Relaxed structures from a DFT study of these cases:
- an O vacancy with added N near the interface of amorphous Al2O3 on amorphous In3GaZn2O8
- an O vacancy near the interface of amorphous Al2O3 on amorphous In3GaZn2O8

They can include metastable forms and reference structures, such as a clean host or a free molecule. Learned potentials proposed many of the starting structures, and made any amorphous part.

A periodic cell (Al52Ga10In30NO157Zn20, charge -1), relaxed in r2SCAN:
270
Lattice="11 0 0 0 11 0 0 0 26.1985" pbc="T T T"
O 0.479 10.155 0.139
O 7.466 9.489 0.244
In 8.213 3.478 0.439
O 5.529 7.135 0.62
Zn 3.624 0.305 0.734
In 2.582 3.682 0.7
Zn 6.923 0.258 0.786
O 9.175 5.11 1.093
Ga 5.724 5.251 1.06
In 3.468 7.45 1.115
In 9.338 9.087 1.063
O 6.004 3.164 1.157
In 10.881 6.316 1.188
O 1.386 7.825 1.224
O 3.852 5.193 1.439
Zn 0.035 2.261 1.586
O 9.173 2.172 1.71
O 3.344 9.662 1.707
O 3.393 1.961 1.85
Zn 1.377 9.762 1.936
O 5.899 0.09 2.436
O 1.308 3.43 2.492
O 9.324 7.476 2.48
O 0.892 0.68 2.587
O 8.871 10.479 2.575
In 5.33 2.08 2.81
O 6.493 5.61 2.785
Zn 8.437 5.673 2.791
O 3.963 7.256 3.183
Ga 2.281 1.717 3.394
Zn 4.143 5.186 3.441
Ga 10.349 0.018 3.525
Zn 8.897 2.673 3.534
O 0.545 6.444 3.533
O 0.237 9.36 3.642
In 4.276 9.502 3.571
O 7.171 1.962 3.949
O 9.443 4.446 4.043
Ga 10.191 7.68 4.12
In 7.277 10.683 4.141
O 3.549 0.454 4.219
O 4.694 3.502 4.208
Zn 2.284 7.112 4.211
In 0.647 4.411 4.284
O 6.129 8.932 4.256
O 10.057 1.444 4.608
In 6.389 6.891 4.581
O 2.644 5.295 4.83
O 1.777 2.555 4.985
O 8.52 7.082 5.057
O 2.934 8.704 5.198
Zn 1.165 9.46 5.368
In 6.313 2.868 5.629
O 8.834 10.135 5.591
O 6.837 4.974 5.702
O 10.845 8.046 5.901
Zn 4.285 0.523 5.999
O 6.334 0.494 5.975
In 8.956 4.979 6.075
In 3.118 3.87 6.187
O 0.109 4.819 6.3
O 5.163 6.93 6.301
In 9.167 1.024 6.474
Zn 1.193 1.545 6.55
O 4.516 2.382 6.632
O 8.148 2.934 6.754
In 8.872 8.376 6.847
O 1.2 10.614 6.863
Zn 0.401 6.533 7.066
In 3.87 8.264 7.101
Zn 5.848 5.458 7.329
O 10.63 1.885 7.577
O 4.281 10.311 7.588
O 9.376 6.409 7.683
O 2.116 2.833 7.767
O 1.784 7.741 7.878
O 7.166 8.734 7.999
In 6.413 10.751 7.976
O 4.162 4.719 8.102
Ga 0.931 9.447 8.221
O 8.34 0.534 8.376
In 3.995 2.549 8.708
In 7.781 2.753 8.849
O 10.173 9.153 8.801
O 5.942 1.702 8.915
O 6.831 4.803 8.932
In 0.387 3.013 9.102
O 4.354 8.043 9.238
Zn 8.636 5.583 9.265
O 9.451 3.834 9.705
Zn 2.3 7.487 9.811
O 1.803 9.655 9.847
In 3.938 10.116 9.848
In 6.555 8.169 9.917
O 3.246 1.083 10.013
In 9.287 0.058 10.14
In 4.838 5.19 10.065
O 6.055 10.213 10.191
Ga 10.162 8.038 10.341
O 10.843 1.357 10.43
O 1.835 3.73 10.408
O 8.505 7.194 10.417
O 0.542 6.901 10.625
Zn 1.485 0.436 10.674
O 4.641 3.238 10.734
Zn 5.965 1.608 10.912
O 7.962 1.647 10.871
O 3.213 6.3 11.067
O 6.018 6.5 11.161
O 9.856 9.509 11.514
Ga 3.007 2.737 11.57
In 9.255 2.927 11.836
In 1.436 5.302 11.847
O 3.725 9.541 12.001
Zn 7.88 6.373 12.14
O 2.107 1.281 12.336
In 4.483 7.489 12.294
O 10.841 4.011 12.431
O 7.961 4.515 12.585
O 5.303 1.236 12.681
O 6.244 8.584 12.671
Zn 5.514 10.354 12.77
O 2.899 4.068 12.856
O 10.016 1.399 13.305
Ga 9.918 8.964 13.291
O 8.7 7.561 13.495
Ga 0.833 1.444 13.608
In 2.454 9.49 13.64
O 0.624 8.389 13.721
O 0.914 5.667 14.023
O 3.393 7.548 14.002
Ga 5.889 2.054 14.194
O 5.679 3.901 14.232
Al 10.957 4.228 14.156
Al 7.528 4.214 14.269
Zn 3.843 4.486 14.369
O 7.698 2.414 14.466
In 7.133 8.527 14.568
O 1.301 10.956 14.587
O 0.928 2.886 14.74
O 6.351 10.476 14.663
O 9.401 9.923 14.811
Al 0.752 7.103 14.938
O 9.438 4.502 15.025
In 9.144 1.082 15.211
O 7.271 5.712 15.332
O 3.061 9.406 15.717
O 10.207 7.266 15.847
Al 3.634 7.655 15.845
O 5.241 1.587 15.923
O 4.04 5.784 15.891
Al 8.961 5.989 15.932
O 5.613 7.698 15.923
O 1.915 6.91 16.218
Al 6.146 0.082 16.285
O 3.002 3.544 16.28
Al 9.762 8.97 16.304
Al 1.814 10.54 16.279
Al 5.762 5.869 16.373
Al 1.221 2.661 16.504
O 8.075 8.469 16.612
O 10.383 2.079 16.692
Al 2.361 5.212 16.683
O 7.832 0.406 16.787
O 2.053 1.163 16.881
Al 4.534 2.887 16.948
O 0.271 9.744 16.945
O 0.633 4.343 17.014
O 5.73 4.2 17.208
Al 9.771 3.61 17.376
O 5.484 9.865 17.376
O 8.876 5.191 17.513
Al 6.525 8.294 17.473
O 8.033 2.91 17.81
O 3.841 7.777 17.849
O 6.604 6.433 17.948
Al 7.257 4.483 18.102
O 2.574 10.284 18.215
Al 7.912 1.256 18.336
Al 4.072 9.432 18.329
O 4.197 2.066 18.449
O 2.528 5.332 18.438
Al 2.529 1.17 18.718
Al 0.817 9.665 18.69
O 1.419 2.619 18.796
Al 2.682 6.997 18.929
O 6.456 0.644 19.137
Al 1.085 4.413 19.086
O 10.187 3.537 19.171
O 1.304 8.037 19.154
O 6.805 8.585 19.225
O 10.136 9.143 19.291
O 9.314 0.932 19.372
O 0.015 5.802 19.43
Al 10.875 1.898 19.543
O 0.773 0.258 19.569
Al 7.191 6.855 19.677
O 7.488 4.785 19.856
Al 10.639 7.484 19.911
Al 5.069 1.598 19.963
Al 9.417 5.079 19.955
O 8.9 6.853 20.033
O 4.504 9.41 20.115
Al 6.357 10.043 20.268
Al 9.467 10.409 20.28
O 3.334 0.94 20.396
O 3.396 6.83 20.528
O 5.902 6.441 20.842
O 1.79 4.372 20.905
O 5.907 2.883 20.957
O 7.948 10.244 21.057
O 0.415 1.969 21.275
Al 6.112 4.687 21.306
Al 4.789 7.813 21.271
O 5.555 0.418 21.355
Al 0.936 0.253 21.514
O 2.056 9.867 21.519
Al 3.771 10.534 21.461
O 9.838 4.666 21.627
Al 2.909 5.553 21.631
O 0.116 7.477 21.627
O 10.389 10.458 21.763
O 6.123 8.829 21.934
Al 1.335 3.16 22.112
O 4.347 4.644 22.164
Al 6.493 1.718 22.312
Al 1.671 8.217 22.385
Al 0.075 5.807 22.54
O 3.594 8.293 22.573
Al 7.502 9.599 22.639
O 8.155 2.333 22.691
O 7.148 4.896 22.819
O 1.853 6.351 22.803
O 2.784 2.527 22.964
Al 8.806 4.176 22.997
O 3.979 10.956 23.26
O 1.082 0.55 23.391
O 0.625 4.103 23.389
Al 10.344 9.95 23.433
O 6.972 0.093 23.534
Al 4.144 3.507 23.516
O 8.897 8.876 23.45
O 5.566 2.457 23.672
O 9.721 5.893 23.742
Al 2.712 0.983 23.845
O 0.736 8.898 23.83
O 4.914 6.39 24.089
Al 6.482 5.757 24.242
Al 4.07 7.875 24.204
Al 8.587 1.571 24.256
Al 5.384 10.777 24.338
O 9.841 0.334 24.508
Al 9.168 7.376 24.471
O 9.326 3.378 24.61
O 7.457 7.116 24.838
O 5.311 9.073 24.798
Al 0.053 3.832 25.02
Al 0.594 0.612 25.27
O 3.988 3.424 25.297
O 2.755 8.016 25.334
O 2.415 0.745 25.512
O 7.455 1.784 25.621
Al 5.666 2.6 25.574
O 6.544 4.586 25.568
Al 0.99 8.492 25.629
O 5.193 0.766 25.797
O 0.415 2.293 25.843
Al 6.471 8.212 25.835
N 10.238 7.769 25.871
O 0.936 4.867 26.157

A periodic cell (Al52Ga10In30NO157Zn20, net moment 1 μB), relaxed in r2SCAN:
270
Lattice="11 0 0 0 11 0 0 0 26.1985" pbc="T T T"
O 0.437 10.081 0.17
O 7.46 9.475 0.282
In 8.253 3.544 0.389
In 2.572 3.716 0.643
O 5.534 7.144 0.624
Zn 3.597 0.324 0.771
Zn 6.9 0.25 0.8
O 9.266 5.222 0.978
O 5.971 3.19 1.145
Ga 5.727 5.258 1.055
In 3.47 7.439 1.114
In 9.306 9.051 1.139
O 1.326 7.698 1.178
O 3.851 5.2 1.434
In 0.158 5.964 1.496
Zn 0.05 2.398 1.632
O 9.176 2.282 1.719
O 3.272 9.664 1.742
O 3.295 2.024 1.923
Zn 1.324 9.702 1.952
O 1.04 3.97 2.29
O 5.842 0.116 2.442
O 9.419 7.457 2.492
O 0.861 0.783 2.573
O 8.861 10.515 2.58
Zn 8.472 5.702 2.708
In 5.341 2.126 2.798
O 6.54 5.617 2.756
O 3.944 7.249 3.178
Zn 4.13 5.178 3.433
Ga 10.335 0.071 3.529
Ga 2.343 1.524 3.481
Zn 8.872 2.727 3.553
O 0.256 9.423 3.645
In 4.291 9.446 3.572
O 0.584 6.495 3.656
O 7.167 1.96 3.95
O 9.45 4.504 4.029
O 4.718 3.517 4.216
Ga 10.198 7.714 4.17
O 6.169 8.909 4.19
In 7.268 10.695 4.158
O 3.537 0.348 4.29
Zn 2.33 7.111 4.32
In 0.655 4.411 4.353
O 10.048 1.494 4.609
In 6.436 6.878 4.584
O 2.665 5.276 4.843
O 1.781 2.564 4.896
O 8.544 7.122 5.081
O 2.969 8.705 5.241
Zn 1.203 9.48 5.382
In 6.323 2.865 5.643
O 8.853 10.154 5.581
O 6.854 4.981 5.692
O 10.864 8.096 5.931
O 6.341 0.473 5.988
Zn 4.308 0.489 6.056
In 8.962 4.999 6.084
In 3.164 3.883 6.207
O 0.111 4.834 6.336
O 5.181 6.934 6.288
In 9.176 1.036 6.482
Zn 1.201 1.575 6.535
O 4.523 2.361 6.623
O 8.147 2.943 6.755
In 8.887 8.411 6.886
O 1.211 10.646 6.87
Zn 0.398 6.559 7.098
In 3.904 8.249 7.149
Zn 5.878 5.478 7.333
O 10.637 1.957 7.532
O 4.301 10.296 7.625
O 2.133 2.838 7.74
O 9.384 6.425 7.689
O 1.804 7.75 7.886
O 7.175 8.738 8.032
In 6.434 10.753 8.01
O 4.185 4.715 8.084
Ga 0.947 9.461 8.222
O 8.366 0.541 8.383
In 4.004 2.544 8.713
O 10.189 9.151 8.797
O 5.957 1.71 8.91
In 7.792 2.765 8.858
O 6.843 4.814 8.927
In 0.391 3.021 9.102
Zn 8.647 5.592 9.276
O 4.381 8.036 9.269
O 9.456 3.842 9.711
Zn 2.298 7.497 9.832
O 1.813 9.652 9.852
In 3.949 10.114 9.877
O 3.251 1.083 10.01
In 6.574 8.183 9.971
In 4.842 5.195 10.064
In 9.283 0.064 10.168
O 6.069 10.233 10.208
Ga 10.171 8.042 10.346
O 10.853 1.352 10.399
O 1.845 3.731 10.396
O 8.516 7.196 10.429
O 0.544 6.896 10.624
Zn 1.489 0.434 10.675
O 4.644 3.24 10.724
Zn 5.97 1.608 10.917
O 7.965 1.656 10.873
O 3.217 6.296 11.067
O 6.028 6.482 11.176
O 9.862 9.51 11.518
Ga 3.012 2.735 11.568
In 9.253 2.931 11.851
In 1.44 5.297 11.853
O 3.73 9.533 12.009
Zn 7.89 6.361 12.151
O 2.105 1.282 12.33
In 4.491 7.476 12.303
O 10.846 4.008 12.435
O 7.968 4.509 12.601
O 6.257 8.586 12.647
O 5.298 1.237 12.681
Zn 5.511 10.354 12.78
O 2.903 4.064 12.851
O 10.013 1.39 13.296
Ga 9.919 8.959 13.297
O 8.7 7.558 13.497
Ga 0.832 1.438 13.605
In 2.451 9.476 13.641
O 0.621 8.377 13.722
O 0.917 5.659 14.03
O 3.395 7.539 14.002
Ga 5.883 2.052 14.196
O 5.677 3.898 14.237
Al 10.956 4.222 14.164
Al 7.524 4.204 14.282
Zn 3.839 4.479 14.372
O 7.694 2.405 14.467
In 7.129 8.516 14.565
O 1.298 10.947 14.579
O 0.926 2.876 14.74
O 6.337 10.458 14.661
O 9.395 9.917 14.814
Al 0.747 7.095 14.945
O 9.442 4.487 15.052
In 9.141 1.073 15.21
O 7.272 5.701 15.343
O 3.059 9.398 15.717
Al 3.631 7.647 15.846
O 5.234 1.577 15.921
O 4.035 5.776 15.891
Al 8.958 5.981 15.95
O 10.203 7.258 15.854
O 5.61 7.689 15.921
O 1.913 6.905 16.223
Al 6.135 0.069 16.28
O 2.997 3.535 16.279
Al 9.755 8.961 16.306
Al 1.81 10.531 16.27
Al 5.756 5.859 16.375
Al 1.218 2.65 16.503
O 8.069 8.458 16.613
O 10.38 2.064 16.691
Al 2.361 5.205 16.681
O 7.82 0.395 16.784
O 2.052 1.151 16.876
Al 4.526 2.875 16.948
O 0.269 9.733 16.938
O 0.631 4.332 17.021
O 5.72 4.19 17.21
Al 9.763 3.599 17.365
O 5.481 9.856 17.381
O 8.872 5.184 17.533
Al 6.519 8.285 17.474
O 8.024 2.9 17.803
O 3.841 7.766 17.853
O 6.595 6.424 17.952
Al 7.246 4.47 18.102
O 2.57 10.273 18.217
Al 7.9 1.246 18.33
Al 4.068 9.422 18.33
O 4.189 2.052 18.45
O 2.526 5.322 18.437
Al 2.525 1.156 18.71
Al 0.812 9.647 18.677
O 1.413 2.601 18.793
Al 2.68 6.985 18.93
O 6.446 0.637 19.148
Al 1.079 4.4 19.069
O 10.18 3.522 19.164
O 1.301 8.026 19.159
O 6.797 8.575 19.231
O 10.126 9.127 19.279
O 9.306 0.918 19.362
O 0.013 5.788 19.434
Al 10.865 1.883 19.528
O 0.765 0.238 19.559
Al 7.181 6.844 19.678
O 7.469 4.771 19.857
Al 9.406 5.067 19.934
Al 10.631 7.47 19.904
Al 5.056 1.586 19.963
O 8.891 6.84 20.027
O 4.499 9.402 20.124
Al 6.349 10.037 20.263
Al 9.455 10.393 20.266
O 3.32 0.927 20.402
O 3.394 6.819 20.533
O 1.798 4.352 20.892
O 5.898 6.434 20.857
O 5.893 2.872 20.959
O 7.936 10.254 21.054
O 0.412 1.94 21.27
Al 6.105 4.675 21.299
Al 4.786 7.809 21.274
O 5.541 0.407 21.372
Al 0.929 0.227 21.471
O 2.05 9.853 21.539
Al 3.765 10.525 21.47
O 9.809 4.657 21.614
Al 2.908 5.535 21.628
O 0.105 7.463 21.624
O 10.383 10.446 21.746
O 6.122 8.825 21.953
Al 1.338 3.136 22.084
O 4.333 4.614 22.179
Al 6.481 1.715 22.301
Al 1.661 8.186 22.382
Al 0.068 5.782 22.514
O 3.587 8.28 22.578
Al 7.502 9.615 22.635
O 8.144 2.312 22.694
O 7.138 4.874 22.818
O 1.844 6.33 22.796
O 2.743 2.469 22.991
Al 8.79 4.132 22.974
O 0.599 4.076 23.338
O 3.954 10.941 23.28
O 1.014 0.464 23.43
O 8.921 8.921 23.435
Al 10.401 10.005 23.435
Al 4.122 3.454 23.506
O 6.981 0.1 23.562
O 5.559 2.425 23.679
O 9.732 5.889 23.736
Al 2.647 0.918 23.866
O 0.717 8.84 23.858
O 4.902 6.386 24.108
Al 6.471 5.752 24.225
Al 4.081 7.882 24.204
Al 8.535 1.528 24.264
Al 5.371 10.79 24.345
Al 9.125 7.385 24.353
O 9.815 0.33 24.567
O 9.321 3.371 24.601
O 7.44 7.134 24.79
O 5.312 9.085 24.804
Al 0.054 3.844 24.976
Al 0.543 0.61 25.343
O 3.994 3.41 25.293
O 2.782 8.037 25.359
O 2.367 0.707 25.548
Al 5.665 2.588 25.581
O 6.577 4.612 25.578
Al 1.018 8.421 25.637
O 7.44 1.798 25.652
O 5.166 0.763 25.823
N 10.167 7.87 25.788
Al 6.471 8.213 25.826
O 0.42 2.326 25.871
O 1.015 4.937 25.981

A periodic cell (Al52Ga10In30NO157Zn20, net moment 1 μB), relaxed in r2SCAN:
270
Lattice="11 0 0 0 11 0 0 0 26.1985" pbc="T T T"
O 0.663 10.203 0.066
In 8.333 3.522 0.282
O 7.382 9.439 0.321
In 2.562 3.659 0.577
O 5.529 7.066 0.582
Zn 3.531 0.349 0.744
Zn 6.828 0.223 0.836
O 9.325 5.219 0.944
O 5.944 3.157 1.137
Ga 5.713 5.189 1.054
In 3.466 7.407 1.088
O 1.325 7.728 1.162
In 9.178 9.025 1.27
O 3.832 5.157 1.424
In 0.213 5.953 1.498
Zn 0.017 2.439 1.582
O 9.139 2.301 1.718
O 3.265 9.682 1.704
O 3.283 2.027 1.931
Zn 1.303 9.737 1.916
O 1.033 3.967 2.291
O 5.801 0.111 2.483
O 0.825 0.813 2.552
O 9.326 7.425 2.558
O 8.809 10.557 2.612
O 6.538 5.585 2.744
Zn 8.469 5.629 2.661
In 5.316 2.133 2.811
O 3.925 7.248 3.147
Zn 4.083 5.165 3.411
Ga 10.322 0.098 3.518
Ga 2.311 1.533 3.472
Zn 8.837 2.728 3.548
In 4.282 9.457 3.536
O 0.565 6.503 3.644
O 0.219 9.435 3.612
O 7.138 1.96 3.964
O 9.433 4.498 4.033
O 4.692 3.525 4.232
Ga 10.168 7.694 4.193
O 6.159 8.89 4.16
In 7.236 10.692 4.194
O 3.484 0.338 4.289
In 0.633 4.405 4.348
Zn 2.318 7.118 4.301
O 10.024 1.503 4.614
In 6.435 6.861 4.564
O 2.639 5.284 4.836
O 1.761 2.567 4.896
O 8.523 7.116 5.133
O 2.965 8.705 5.221
Zn 1.196 9.483 5.342
O 8.824 10.152 5.607
In 6.307 2.861 5.658
O 6.84 4.971 5.693
O 10.86 8.103 5.924
Zn 4.267 0.482 6.05
O 6.3 0.465 5.994
In 8.945 5.007 6.088
In 3.16 3.882 6.185
O 0.091 4.835 6.331
O 5.182 6.943 6.278
In 9.171 1.035 6.489
Zn 1.197 1.572 6.534
O 4.502 2.352 6.624
O 8.142 2.94 6.759
O 1.216 10.639 6.841
In 8.875 8.413 6.908
Zn 0.391 6.56 7.093
In 3.896 8.251 7.135
Zn 5.867 5.487 7.328
O 10.64 1.913 7.56
O 4.278 10.297 7.627
O 2.118 2.854 7.729
O 9.391 6.432 7.705
O 1.799 7.752 7.877
In 6.412 10.758 8.013
O 4.18 4.72 8.079
O 7.162 8.748 8.054
Ga 0.943 9.465 8.2
O 8.345 0.542 8.384
In 3.986 2.557 8.709
O 10.185 9.161 8.789
O 5.941 1.719 8.902
In 7.779 2.769 8.859
O 6.838 4.821 8.923
In 0.387 3.03 9.096
Zn 8.64 5.598 9.28
O 4.365 8.043 9.268
O 9.452 3.846 9.701
Zn 2.302 7.497 9.819
O 1.795 9.668 9.838
In 3.926 10.122 9.87
O 3.234 1.097 10.012
In 6.564 8.2 9.991
In 4.848 5.195 10.059
In 9.281 0.069 10.155
O 6.042 10.252 10.218
Ga 10.173 8.048 10.337
O 10.835 1.375 10.42
O 1.851 3.728 10.387
O 8.515 7.207 10.43
O 0.549 6.904 10.617
Zn 1.469 0.443 10.672
O 4.643 3.243 10.723
Zn 5.963 1.608 10.909
O 7.957 1.656 10.869
O 3.218 6.295 11.063
O 6.025 6.486 11.176
O 9.867 9.518 11.51
Ga 3.012 2.725 11.562
In 9.261 2.927 11.832
In 1.446 5.297 11.837
O 3.719 9.537 12.005
Zn 7.895 6.358 12.142
O 2.097 1.277 12.333
In 4.484 7.483 12.294
O 10.853 4.011 12.413
O 7.957 4.501 12.57
O 6.253 8.596 12.63
O 5.287 1.246 12.678
Zn 5.508 10.364 12.763
O 2.894 4.053 12.85
O 10.009 1.403 13.302
Ga 9.919 8.967 13.287
O 8.698 7.565 13.487
Ga 0.828 1.442 13.608
In 2.447 9.485 13.639
O 0.621 8.38 13.718
O 0.928 5.657 14.025
O 3.398 7.544 14
Al 10.956 4.226 14.139
Ga 5.878 2.067 14.185
O 5.679 3.912 14.227
Al 7.535 4.213 14.261
Zn 3.846 4.502 14.348
O 7.688 2.413 14.47
In 7.126 8.517 14.551
O 6.339 10.46 14.65
O 1.289 10.95 14.583
O 0.909 2.881 14.746
O 9.401 9.927 14.806
Al 0.749 7.094 14.936
O 9.43 4.51 14.982
In 9.136 1.085 15.211
O 7.27 5.711 15.326
O 3.052 9.401 15.716
O 10.203 7.257 15.843
Al 3.634 7.651 15.841
O 5.23 1.583 15.91
O 4.039 5.775 15.886
Al 8.963 5.972 15.921
O 5.613 7.692 15.916
O 1.914 6.904 16.218
Al 6.135 0.076 16.265
O 2.987 3.534 16.284
Al 9.756 8.962 16.291
Al 1.8 10.53 16.271
Al 5.763 5.86 16.366
Al 1.206 2.653 16.506
O 8.07 8.474 16.603
O 10.368 2.074 16.709
Al 2.363 5.205 16.674
O 7.814 0.405 16.786
O 2.031 1.15 16.884
Al 4.524 2.88 16.939
O 0.262 9.732 16.947
O 0.621 4.329 17.052
O 5.725 4.191 17.21
Al 9.762 3.591 17.423
O 5.484 9.867 17.373
O 8.871 5.168 17.499
Al 6.524 8.295 17.462
O 8.024 2.893 17.843
O 3.85 7.777 17.84
O 6.609 6.426 17.946
Al 7.256 4.473 18.1
O 2.569 10.271 18.221
Al 7.904 1.233 18.343
Al 4.075 9.432 18.326
O 4.185 2.039 18.434
O 2.531 5.328 18.428
Al 2.516 1.148 18.711
Al 0.813 9.646 18.686
O 1.408 2.598 18.807
Al 2.689 6.992 18.909
Al 1.091 4.403 19.071
O 1.304 8.017 19.148
O 6.454 0.618 19.169
O 10.168 3.522 19.225
O 6.817 8.583 19.218
O 10.142 9.126 19.311
O 9.31 0.913 19.382
O 0.012 5.773 19.473
O 0.772 0.239 19.577
Al 10.872 1.88 19.55
Al 7.203 6.857 19.662
Al 5.047 1.563 19.937
O 7.491 4.771 19.861
Al 10.65 7.466 19.921
Al 9.415 5.075 20.014
O 8.904 6.847 20.048
O 4.518 9.405 20.119
Al 6.369 10.024 20.276
Al 9.476 10.394 20.294
O 3.341 0.906 20.397
O 3.423 6.828 20.5
O 5.92 6.439 20.832
O 5.894 2.872 20.908
O 1.83 4.35 20.863
O 7.956 10.239 21.078
Al 4.804 7.806 21.249
O 0.421 1.951 21.288
Al 6.104 4.688 21.264
O 5.55 0.395 21.398
Al 0.944 0.238 21.501
O 2.055 9.854 21.537
Al 3.769 10.5 21.488
Al 2.941 5.534 21.583
O 0.145 7.451 21.63
O 9.753 4.719 21.736
O 10.401 10.455 21.777
O 6.146 8.804 21.929
Al 1.384 3.145 22.07
O 4.369 4.619 22.127
Al 6.424 1.743 22.236
Al 1.698 8.188 22.375
Al 0.15 5.807 22.581
O 3.628 8.31 22.556
Al 7.54 9.524 22.632
O 8.123 2.151 22.686
O 7.14 4.796 22.789
O 1.939 6.35 22.773
O 2.816 2.49 22.922
Al 8.7 3.889 22.89
O 0.687 4.104 23.312
O 3.955 10.934 23.312
O 1.069 0.5 23.443
O 8.966 8.859 23.425
Al 4.163 3.488 23.482
Al 10.434 9.96 23.451
O 7.024 10.968 23.644
O 5.576 2.407 23.653
O 0.764 8.83 23.841
Al 2.696 0.997 23.866
O 10.164 6.034 24.028
O 4.98 6.367 24.043
Al 8.346 1.192 24.223
Al 6.535 5.703 24.219
Al 4.097 7.828 24.174
Al 5.365 10.727 24.369
O 9.819 0.283 24.547
O 9.277 3.574 24.533
Al 9.232 7.406 24.461
O 7.523 7.075 24.802
O 5.33 9.021 24.781
Al 10.979 4.102 24.915
Al 0.548 0.752 25.294
O 4.045 3.457 25.255
O 2.808 8.012 25.336
O 2.386 1.056 25.556
O 7.441 1.756 25.634
Al 5.678 2.588 25.574
O 6.596 4.555 25.566
Al 1.056 8.503 25.633
O 5.157 0.74 25.815
O 0.267 2.457 25.81
Al 6.477 8.143 25.808
N 10.167 8.098 25.885
O 1.097 4.988 25.985
